Relaxed crystal structures

CsH2PO4 (Fdd2), relaxed in r2SCAN:
{"group": "Fdd2", "cell": {"a": 10.84, "b": 11.358, "c": 7.719}, "sites": [["Cs", "8a", 0, 0, 0.515], ["P", "8a", 0, 0, -0.0038], ["O", "16b", 0.114, -0.0224, 0.1204], ["O", "16b", 0.0229, 0.1108, -0.1073], ["H", "16b", 0.1747, 0.0469, 0.1284]]}

CsPO3 (C2221), relaxed in r2SCAN:
{"group": "C222_1", "cell": {"a": 11.516, "b": 7.875, "c": 4.248}, "sites": [["Cs", "4a", 0.1868, 0.5, 0], ["P", "4b", 0, 0.1278, 0.25], ["O", "4a", 0.0609, 0, 0], ["O", "8c", 0.0964, 0.2218, 0.4053]]}

CsHP2O6 (C2), relaxed in r2SCAN:
{"group": "C2", "cell": {"a": 10.275, "b": 4.291, "c": 7.209, "beta": 100.75}, "sites": [["Cs", "2b", 0, 0.09, 0.5], ["H", "2a", 0, 0.3742, 0], ["P", "4c", 0.2203, 0.2236, 0.1239], ["O", "4c", 0.0883, 0.3725, 0.1336], ["O", "4c", 0.2968, 0.0877, 0.2977], ["O", "4c", 0.3122, 0.4788, 0.0471]]}

Cs2P4O11 (C2), relaxed in r2SCAN:
{"group": "C2", "cell": {"a": 15.001, "b": 4.382, "c": 9.44, "beta": 98.26}, "sites": [["Cs", "4c", 0.3572, 0, 0.3404], ["P", "4c", 0.095, 0.919, 0.0552], ["P", "4c", 0.1204, 0.4169, 0.2666], ["O", "2a", 0, 1.0762, 0], ["O", "4c", 0.1425, 0.8066, -0.0583], ["O", "4c", 0.1475, 0.1777, 0.1456], ["O", "4c", 0.066, 0.6738, 0.1611], ["O", "4c", 0.2065, 0.5453, 0.3371], ["O", "4c", 0.053, 0.278, 0.3459]]}

CsLiP2O6 (P1), relaxed in r2SCAN:
{"group": "P1", "cell": {"a": 6.069, "b": 6.067, "c": 4.643, "alpha": 83.36, "beta": 99.04, "gamma": 71.98}, "sites": [["Cs", "1a", 0.7, 0.7, 0.113], ["Li", "1a", 0.3469, 0.3415, 0.6615], ["P", "1a", 0.1983, 0.9257, 0.417], ["P", "1a", 0.9314, 0.1721, 0.8124], ["O", "1a", 0.0954, 0.9517, 0.0687], ["O", "1a", 0.9553, 0.0379, 0.5317], ["O", "1a", 0.3552, 0.0687, 0.4679], ["O", "1a", 0.0401, 0.3605, 0.79], ["O", "1a", 0.2973, 0.6682, 0.5265], ["O", "1a", 0.6834, 0.2317, 0.8523]]}

CsHP2O6 (P1), relaxed in r2SCAN:
{"group": "P1", "cell": {"a": 5.797, "b": 6.364, "c": 4.616, "alpha": 90.71, "beta": 99.26, "gamma": 88.2}, "sites": [["Cs", "1a", 0.691, 0.42, 0.146], ["H", "1a", 0.6907, 0.8462, 0.7591], ["P", "1a", 0.3744, -0.01, 0.5201], ["P", "1a", 1.1096, 0.8345, 0.9613], ["O", "1a", -0.137, -0.103, -0.0085], ["O", "1a", 1.1462, 0.9325, 0.65], ["O", "1a", 0.2821, 0.985, 0.178], ["O", "1a", 0.1881, 0.6128, 0.9921], ["O", "1a", 0.461, 0.1992, 0.6071], ["O", "1a", 0.5519, 0.8046, 0.5891]]}

CsBePO4 (F-43m), relaxed in r2SCAN:
{"group": "F-43m", "cell": {"a": 7.362}, "sites": [["Cs", "4b", 0.5, 0.5, 0.5], ["Be", "4c", 0.25, 0.25, 0.25], ["P", "4a", 0, 0, 0], ["O", "16e", 0.1206, 0.1206, 0.1206]]}
